Relaxed structures: I4/mmm NbGa3(001) on Cc Ga2Se3(010)

6 cells of NbGa3(001) on 2 of Ga2Se3(010), with [100] along [101]; the film is strained by +2.9% and −4.4% in the plane and +0.5% along its normal. The learned potential PET-MAD placed the film on the substrate, for up to three pairs of terminations. DFT then relaxed up to 6 Å on each side of the interface, with the rest of the substrate held and the rest of the film rigid, and the same atoms of each slab alone.

The interface (86 Ga, 18 Nb and 48 Se atoms), relaxed in r2SCAN+rVV10:
152
Lattice="4.5158 6.3271 0 -8.7997 6.3271 0 0 0 50.4" pbc="T T F"
Se -4.457 5.337 7.647
Se 2.2 5.337 7.647
Se 0.116 2.292 7.8
Se -2.026 8.619 7.8
Ga -2.509 6.401 8.255
Ga 4.149 6.401 8.255
Se -5.508 8.562 9.632
Se 1.149 8.563 9.632
Ga -1.055 2.98 9.735
Ga -5.377 6.078 9.715
Ga 1.281 6.078 9.715
Ga -3.197 9.307 9.735
Se -1.085 5.409 9.92
Se -3.227 11.736 9.92
Se 0.042 2.112 11.749
Ga -4.388 3.164 11.658
Se -4.313 5.493 11.731
Se 2.345 5.493 11.731
Se -2.1 8.439 11.749
Ga -6.529 9.491 11.658
Se -7.608 5.497 13.612
Se -0.95 5.497 13.612
Se -5.435 8.437 13.592
Se 1.223 8.437 13.592
Ga -1.078 3.166 13.656
Ga -3.22 9.493 13.656
Se -4.448 5.426 15.474
Se 2.21 5.426 15.474
Ga -2.104 6.135 15.549
Ga -4.246 12.462 15.549
Ga -6.504 9.298 15.621
Ga 0.154 9.298 15.621
Se -0.048 2.263 15.696
Se -2.19 8.59 15.696
Ga -5.478 6.329 17.514
Ga 1.18 6.329 17.514
Se -3.208 2.333 17.558
Se -1.035 5.274 17.578
Se -5.35 8.66 17.558
Se -3.177 11.601 17.578
Se 0.121 2.333 19.445
Se -4.364 5.274 19.425
Se 2.294 5.274 19.425
Se -2.021 8.66 19.445
Ga -2.149 6.329 19.489
Ga 4.509 6.329 19.489
Se -5.519 8.59 21.307
Se 1.139 8.59 21.307
Ga -1.033 2.971 21.382
Ga -3.175 9.298 21.382
Se -1.119 5.426 21.529
Ga -5.433 6.135 21.454
Ga 1.225 6.135 21.454
Se -3.261 11.754 21.529
Ga 2.251 3.166 23.347
Ga 0.109 9.493 23.347
Se 0.036 2.11 23.411
Se -4.279 5.497 23.391
Se 2.379 5.497 23.391
Se -2.106 8.437 23.411
Se -0.737 5.469 25.235
Se 1.276 8.399 25.23
Ga -1.038 3.159 25.331
Se -7.725 5.555 25.28
Se -5.503 8.521 25.329
Ga -3.254 9.55 25.314
Se -4.353 5.443 26.967
Ga -2.028 6.117 27.05
Ga 0.16 9.348 27.16
Ga 2.176 3.167 27.326
Se -2.154 8.571 27.291
Se 2.194 5.615 27.389
Ga -4.133 12.481 27.389
Se -0.122 2.328 27.453
Se -5.255 8.602 29.05
Se -2.804 11.588 29.166
Ga -4.849 6.181 29.277
Se -1.409 5.56 29.427
Ga 1.074 6.207 29.525
Se 0.775 8.784 29.471
Ga 0.337 1.868 31.114
Ga 2.699 4.976 31.174
Ga -3.21 9.218 31.151
Nb -2.954 6.506 31.55
Ga -2.543 3.903 31.589
Nb 0.04 4.512 31.651
Ga -5.555 6.066 31.722
Nb 2.254 7.618 31.659
Nb -5.88 8.749 31.693
Nb -0.619 9.728 31.712
Nb -3.601 11.9 31.719
Ga -0.396 7.145 31.823
Ga -4.749 10.301 33.734
Ga -1.069 2.875 33.778
Ga 1.479 3.435 33.802
Ga -4.083 5.016 33.801
Ga -1.489 5.524 33.811
Ga 1.184 6.029 33.772
Ga 3.731 6.597 33.809
Ga -7.035 7.16 33.785
Ga -4.41 7.69 33.793
Ga -1.865 8.226 33.794
Ga 0.801 8.713 33.835
Ga -2.179 10.81 33.827
Nb 0.334 1.855 36.023
Nb -2.593 3.963 36.013
Ga -0.002 4.489 35.997
Nb 2.589 5.022 36.022
Nb -5.531 6.078 36.024
Ga -2.943 6.603 35.993
Nb -0.349 7.122 36.011
Ga 2.251 7.653 35.997
Ga -5.87 8.715 35.982
Nb -3.283 9.237 36.023
Ga -0.684 9.765 36.019
Ga -3.613 11.871 35.986
Ga -1.136 2.913 38.236
Ga 1.461 3.441 38.217
Ga -4.07 5.022 38.236
Ga -1.473 5.55 38.217
Ga 1.121 6.077 38.236
Ga 3.719 6.604 38.217
Ga -7.003 7.131 38.236
Ga -4.406 7.659 38.217
Ga -1.812 8.185 38.236
Ga 0.785 8.713 38.217
Ga -4.745 10.294 38.236
Ga -2.148 10.822 38.217
Nb -0.007 4.49 40.333
Nb -2.94 6.599 40.333
Nb 2.251 7.654 40.333
Nb -5.874 8.708 40.333
Nb -0.682 9.763 40.333
Nb -3.616 11.872 40.333
Ga 0.33 1.854 40.525
Ga -2.603 3.963 40.525
Ga 2.588 5.018 40.525
Ga -5.536 6.072 40.525
Ga -0.345 7.127 40.525
Ga -3.279 9.236 40.525
Ga 1.46 3.438 42.567
Ga -1.474 5.547 42.567
Ga 3.717 6.602 42.567
Ga -4.407 7.656 42.567
Ga 0.784 8.711 42.567
Ga -2.149 10.82 42.567
Ga -1.134 2.91 42.825
Ga -4.067 5.019 42.825
Ga 1.124 6.074 42.825
Ga -7 7.128 42.825
Ga -1.809 8.183 42.825
Ga -4.742 10.292 42.825

The strained slab of I4/mmm NbGa3(001) alone (54 Ga and 18 Nb atoms), relaxed in r2SCAN+rVV10:
72
Lattice="4.5158 6.3271 0 -8.7997 6.3271 0 0 0 25.6" pbc="T T F"
Ga 0.309 1.899 7.081
Ga -2.625 4.008 7.081
Ga 2.566 5.063 7.074
Ga -5.558 6.117 7.077
Ga -0.366 7.171 7.074
Ga -3.3 9.281 7.091
Nb -0.029 4.535 7.58
Nb -2.961 6.647 7.581
Nb 2.229 7.699 7.58
Nb -5.894 8.756 7.581
Nb -0.706 9.806 7.581
Nb -3.639 11.915 7.581
Ga -1.157 2.954 9.589
Ga -4.09 5.063 9.59
Ga 1.1 6.118 9.591
Ga -7.025 7.173 9.59
Ga -1.831 8.226 9.594
Ga -4.767 10.337 9.594
Ga 1.438 3.481 9.672
Ga -1.496 5.59 9.672
Ga 3.697 6.646 9.672
Ga -4.429 7.699 9.676
Ga 0.764 8.755 9.672
Ga -2.17 10.864 9.676
Ga -0.029 4.535 11.82
Ga -2.962 6.644 11.82
Ga 2.229 7.698 11.82
Ga -5.896 8.753 11.82
Ga -0.704 9.807 11.82
Ga -3.638 11.917 11.82
Nb 0.308 1.899 11.907
Nb -2.625 4.007 11.907
Nb 2.566 5.062 11.909
Nb -5.558 6.117 11.908
Nb -0.367 7.171 11.909
Nb -3.3 9.28 11.911
Ga -1.159 2.955 14.108
Ga 1.439 3.483 14.089
Ga -4.092 5.064 14.108
Ga -1.495 5.592 14.089
Ga 1.099 6.119 14.108
Ga 3.696 6.646 14.089
Ga -7.025 7.173 14.108
Ga -4.428 7.701 14.089
Ga -1.834 8.228 14.108
Ga 0.763 8.755 14.089
Ga -4.767 10.336 14.108
Ga -2.17 10.864 14.089
Nb -0.029 4.532 16.204
Nb -2.962 6.641 16.204
Nb 2.229 7.696 16.204
Nb -5.896 8.75 16.204
Nb -0.705 9.805 16.204
Nb -3.638 11.914 16.204
Ga 0.308 1.896 16.397
Ga -2.625 4.005 16.397
Ga 2.566 5.06 16.397
Ga -5.559 6.114 16.397
Ga -0.367 7.169 16.397
Ga -3.301 9.278 16.397
Ga 1.437 3.48 18.439
Ga -1.496 5.589 18.439
Ga 3.695 6.644 18.439
Ga -4.429 7.698 18.439
Ga 0.762 8.753 18.439
Ga -2.171 10.862 18.439
Ga -1.156 2.952 18.697
Ga -4.089 5.061 18.697
Ga 1.102 6.116 18.697
Ga -7.022 7.17 18.697
Ga -1.831 8.225 18.697
Ga -4.764 10.334 18.697

The interface (86 Ga, 18 Nb and 48 Se atoms), relaxed in r2SCAN+rVV10:
152
Lattice="4.5158 6.3271 0 -8.7997 6.3271 0 0 0 50.4" pbc="T T F"
Se -4.457 5.337 7.576
Se 2.2 5.337 7.576
Se 0.116 2.292 7.729
Se -2.026 8.619 7.729
Ga -2.509 6.401 8.184
Ga 4.149 6.401 8.184
Ga -5.377 6.078 9.645
Ga 1.281 6.078 9.645
Se -5.508 8.562 9.561
Se 1.149 8.563 9.561
Ga -1.055 2.98 9.665
Ga -3.197 9.307 9.665
Se -1.085 5.409 9.85
Se -3.227 11.736 9.85
Ga -4.388 3.164 11.588
Ga -6.529 9.491 11.588
Se 0.042 2.112 11.678
Se -4.313 5.493 11.66
Se 2.345 5.493 11.66
Se -2.1 8.439 11.678
Se -7.608 5.497 13.542
Se -0.95 5.497 13.542
Se -5.435 8.437 13.522
Se 1.223 8.437 13.522
Ga -1.078 3.166 13.586
Ga -3.22 9.493 13.586
Se -4.448 5.426 15.404
Se 2.21 5.426 15.404
Ga -2.104 6.135 15.479
Ga -4.246 12.462 15.479
Se -0.048 2.263 15.626
Se -2.19 8.59 15.626
Ga -6.504 9.298 15.551
Ga 0.154 9.298 15.551
Ga -5.478 6.329 17.444
Ga 1.18 6.329 17.444
Se -3.208 2.333 17.488
Se -1.035 5.274 17.508
Se -5.35 8.66 17.488
Se -3.177 11.601 17.508
Se 0.121 2.333 19.374
Se -4.364 5.274 19.354
Se 2.294 5.274 19.354
Ga -2.149 6.329 19.418
Ga 4.509 6.329 19.418
Se -2.021 8.66 19.374
Se -5.519 8.59 21.236
Se 1.139 8.59 21.236
Ga -1.033 2.971 21.311
Ga -3.175 9.298 21.311
Ga -5.433 6.135 21.383
Ga 1.225 6.135 21.383
Se -1.119 5.426 21.458
Se -3.261 11.754 21.458
Se 0.036 2.11 23.34
Ga 2.251 3.166 23.276
Se -4.279 5.497 23.32
Se 2.379 5.497 23.32
Se -2.106 8.437 23.34
Ga 0.109 9.493 23.276
Se -0.772 5.444 25.17
Se -7.745 5.582 25.235
Se 1.279 8.395 25.158
Ga -3.271 9.575 25.196
Ga -1.024 3.137 25.294
Se -5.484 8.504 25.251
Se -4.465 5.489 26.764
Ga -2.131 6.16 26.93
Ga 0.083 9.413 27.001
Se -2.181 8.596 27.123
Se 2.27 5.457 27.349
Ga -4.155 12.445 27.345
Se -0.031 2.26 27.436
Ga -6.514 9.345 27.353
Se -3.32 2.457 28.997
Se -1.278 5.415 29.039
Se -4.991 8.402 28.99
Ga -5.097 5.953 29.071
Se -2.835 11.33 29.057
Ga 0.979 6.339 29.266
Ga -1.11 0.836 31.441
Ga 1.049 3.87 31.443
Ga -4.464 5.541 31.421
Ga -1.96 6.198 31.422
Ga 0.24 9.278 31.407
Ga -1.424 3.348 31.488
Ga -4.819 8.262 31.535
Ga -2.223 8.718 31.488
Ga -2.646 11.346 31.554
Ga 0.881 6.492 31.66
Ga -7.494 7.724 31.734
Ga -5.332 10.946 31.696
Nb -3.002 4.49 33.542
Ga -0.398 4.972 33.563
Nb -5.918 6.586 33.59
Ga 1.894 8.187 33.579
Nb -3.7 9.78 33.637
Nb -0.711 7.626 33.651
Ga -3.313 7.14 33.805
Ga -6.302 9.25 33.77
Ga -1.084 10.258 33.794
Ga -4.04 12.423 33.773
Nb -0.059 2.373 33.903
Nb 2.173 5.555 33.865
Ga -1.541 3.44 35.936
Ga -4.458 5.536 35.923
Ga -1.844 6.057 35.911
Ga 0.714 6.603 35.939
Ga -4.816 8.185 35.937
Ga -2.21 8.708 35.944
Ga 0.406 9.212 35.911
Ga -2.554 11.352 35.936
Ga 1.045 3.976 35.972
Ga 3.301 7.137 35.974
Ga -7.409 7.658 35.977
Ga -5.147 10.82 35.97
Nb -0.406 5.016 38.093
Nb -3.34 7.125 38.093
Nb 1.852 8.18 38.093
Nb -6.273 9.234 38.093
Nb -1.082 10.289 38.093
Nb -4.015 12.398 38.093
Ga -0.069 2.38 38.224
Ga -3.002 4.489 38.224
Ga 2.189 5.543 38.224
Ga -5.935 6.598 38.224
Ga -0.744 7.652 38.224
Ga -3.677 9.761 38.224
Ga -1.53 3.441 40.332
Ga -4.463 5.551 40.332
Ga 0.728 6.605 40.332
Ga -7.396 7.66 40.332
Ga -2.205 8.714 40.332
Ga -5.138 10.823 40.332
Ga 1.064 3.968 40.357
Ga -1.869 6.077 40.357
Ga 3.322 7.131 40.357
Ga -4.803 8.186 40.357
Ga 0.388 9.24 40.357
Ga -2.545 11.349 40.357
Nb -0.066 2.38 42.391
Nb -2.999 4.489 42.391
Nb 2.192 5.544 42.391
Nb -5.933 6.598 42.391
Nb -0.741 7.653 42.391
Nb -3.675 9.762 42.391
Ga -0.4 5.012 42.901
Ga -3.333 7.121 42.901
Ga 1.858 8.175 42.901
Ga -6.266 9.23 42.901
Ga -1.075 10.285 42.901
Ga -4.008 12.394 42.901

The strained slab of I4/mmm NbGa3(001) alone (54 Ga and 18 Nb atoms), relaxed in r2SCAN+rVV10:
72
Lattice="4.5158 6.3271 0 -8.7997 6.3271 0 0 0 25.6" pbc="T T F"
Ga -1.53 3.447 7.144
Ga 1.065 3.975 7.123
Ga -4.463 5.556 7.144
Ga -1.868 6.084 7.123
Ga 0.728 6.611 7.144
Ga 3.323 7.138 7.123
Ga -7.397 7.665 7.144
Ga -4.801 8.193 7.123
Ga -2.206 8.72 7.144
Ga 0.39 9.247 7.123
Ga -5.139 10.829 7.144
Ga -2.543 11.356 7.123
Ga -0.401 5.029 9.286
Ga -3.335 7.138 9.286
Ga 1.857 8.192 9.286
Ga -6.268 9.247 9.286
Ga -1.077 10.302 9.286
Ga -4.01 12.411 9.286
Nb -0.064 2.393 9.419
Nb -2.997 4.502 9.419
Nb 2.194 5.556 9.419
Nb -5.93 6.611 9.419
Nb -0.739 7.665 9.419
Nb -3.672 9.774 9.419
Ga -1.53 3.448 11.615
Ga 1.066 3.975 11.587
Ga -4.463 5.557 11.615
Ga -1.868 6.084 11.587
Ga 0.728 6.611 11.615
Ga 3.324 7.139 11.587
Ga -7.396 7.666 11.615
Ga -4.801 8.193 11.587
Ga -2.205 8.72 11.615
Ga 0.39 9.248 11.587
Ga -5.138 10.829 11.615
Ga -2.543 11.357 11.587
Nb -0.401 5.029 13.765
Nb -3.335 7.138 13.765
Nb 1.856 8.192 13.765
Nb -6.268 9.247 13.765
Nb -1.077 10.301 13.765
Nb -4.01 12.41 13.765
Ga -0.064 2.393 13.896
Ga -2.997 4.502 13.896
Ga 2.194 5.556 13.896
Ga -5.93 6.611 13.896
Ga -0.739 7.665 13.896
Ga -3.672 9.774 13.896
Ga -1.525 3.454 16.004
Ga 1.069 3.98 16.028
Ga -4.458 5.563 16.004
Ga -1.865 6.089 16.028
Ga 0.733 6.618 16.004
Ga 3.327 7.144 16.028
Ga -7.391 7.672 16.004
Ga -4.798 8.198 16.028
Ga -2.2 8.727 16.004
Ga 0.393 9.253 16.028
Ga -5.133 10.836 16.004
Ga -2.54 11.362 16.028
Nb -0.061 2.393 18.063
Nb -2.994 4.502 18.063
Nb 2.197 5.557 18.063
Nb -5.928 6.611 18.063
Nb -0.737 7.666 18.063
Nb -3.67 9.775 18.063
Ga -0.395 5.025 18.573
Ga -3.328 7.134 18.573
Ga 1.863 8.188 18.573
Ga -6.261 9.243 18.573
Ga -1.07 10.297 18.573
Ga -4.003 12.406 18.573
